Relaxed structures: Zn0.375Cd0.625Se/Cd0.4375Mg0.5625S0.0625Se0.9375 on InP(001)

Each layer is strained to the substrate's lattice, and an alloy is one quasirandom cell.

Bulk Cd0.4375Mg0.5625S0.0625Se0.9375, strained in its (001) plane (7 Cd, 9 Mg, 1 S and 15 Se atoms), relaxed in r2SCAN+rVV10:
32
Lattice="8.3226 0 0 0 8.3226 0 0 0 12.294" pbc="T T T"
Cd 4.185 8.288 0.743
Cd 8.307 8.303 0.729
Mg 4.178 4.167 0.764
Mg 8.306 4.165 0.761
Se 2.079 4.18 2.223
Se 6.245 4.262 2.28
Se 2.078 8.298 2.323
Se 6.254 8.268 2.381
Cd 2.093 2.109 3.849
Cd 6.235 2.135 3.835
Cd 2.04 6.206 3.93
Mg 6.301 6.237 3.925
Se 0.001 2.13 5.442
Se 4.22 6.231 5.428
S 8.266 6.171 5.392
Se 4.165 2.086 5.476
Mg 4.168 4.168 6.945
Mg 8.31 4.228 6.896
Cd 8.303 8.245 6.89
Mg 4.162 8.306 6.924
Se 2.066 4.237 8.388
Se 6.254 4.175 8.434
Se 2.115 8.261 8.45
Se 6.191 8.32 8.486
Mg 6.242 2.1 9.941
Cd 2.079 2.109 9.96
Mg 2.081 6.226 9.995
Mg 6.24 6.237 9.962
Se 4.221 2.126 11.517
Se 8.262 2.133 11.508
Se 4.169 6.17 11.465
Se 8.314 6.176 11.462

A superlattice of the two layers (27 Cd, 12 Mg, 2 S, 46 Se and 9 Zn atoms), relaxed in r2SCAN:
96
Lattice="8.3226 0 0 0 8.3226 0 0 0 36.4601" pbc="T T T"
Zn 8.302 8.32 0.722
Cd 4.153 0.04 0.83
Cd 8.309 4.207 0.772
Cd 4.156 4.131 0.856
Se 1.925 0.109 2.243
Se 6.373 0.115 2.256
Se 2.046 4.064 2.407
Se 6.258 4.063 2.418
Zn 2.006 2.037 3.788
Zn 6.285 2.04 3.795
Cd 2.023 6.302 3.787
Cd 6.286 6.302 3.792
Se 4.146 1.949 5.083
Se 8.311 2.069 5.245
Se 4.153 6.34 5.304
Se 8.317 6.234 5.441
Zn 4.15 0.04 6.644
Zn 8.312 0.034 6.677
Cd 4.156 4.082 6.666
Zn 8.317 4.106 6.685
Se 2.076 0.016 7.995
Se 6.228 0.016 7.995
Se 1.96 4.152 8.138
Se 6.354 4.151 8.139
Cd 2.027 2.03 9.68
Cd 6.296 2.029 9.681
Cd 2.03 6.299 9.682
Cd 6.293 6.299 9.683
Se 4.162 2.063 11.192
Se 4.162 6.248 11.239
Se 0.002 1.941 11.348
Se 0.002 6.38 11.395
Cd 4.168 0.022 12.84
Cd 0.007 4.137 12.797
Cd 4.164 4.128 12.799
Zn 0.013 0.032 12.878
Se 1.99 0.098 14.343
Se 6.35 0.097 14.336
Se 2.087 4.044 14.404
Se 6.245 4.044 14.397
Zn 2.07 2.057 15.835
Zn 6.269 2.056 15.826
Cd 2.065 6.249 15.836
Cd 6.271 6.248 15.827
Se 0.002 2.122 17.219
Se 4.175 2.087 17.187
Se 0.004 6.181 17.445
Se 4.171 6.191 17.395
Mg 4.183 4.093 18.824
Cd 4.185 0.035 18.863
Cd 8.316 0.059 18.86
Mg 8.318 4.091 18.874
Se 2.1 4.127 20.314
Se 6.238 4.191 20.357
Se 2.086 8.32 20.449
Se 6.255 8.271 20.492
Cd 2.101 2.106 21.998
Cd 6.231 2.11 21.973
Cd 2.05 6.182 21.989
Mg 6.307 6.191 21.972
Se 4.236 6.229 23.491
S 8.265 6.166 23.452
Se 4.172 2.084 23.613
Se 8.322 2.133 23.567
Mg 4.182 4.194 25.027
Mg 8.306 4.253 24.977
Cd 8.3 8.227 24.978
Mg 4.179 8.284 25.013
Se 2.072 4.247 26.447
Se 6.257 4.173 26.506
Se 2.126 8.264 26.525
Se 6.192 8.311 26.583
Cd 2.093 2.121 28.025
Mg 6.239 2.108 28.016
Mg 2.093 6.226 28.047
Mg 6.232 6.216 28.033
Se 4.167 6.16 29.525
Se 8.32 6.174 29.487
Se 4.228 2.169 29.6
Se 8.265 2.157 29.562
Cd 8.298 8.302 31.035
Mg 8.307 4.197 31.098
Cd 4.188 8.298 31.065
Mg 4.185 4.204 31.167
Se 2.054 4.23 32.584
Se 2.068 8.29 32.619
Se 6.279 4.294 32.65
Se 6.258 8.232 32.693
Cd 2.046 2.103 34.127
Cd 6.271 2.108 34.116
Cd 1.993 6.26 34.3
Mg 6.333 6.261 34.311
Se 4.159 2.101 35.668
Se 4.208 6.235 35.735
Se 8.317 2.01 35.77
S 8.266 6.367 35.84
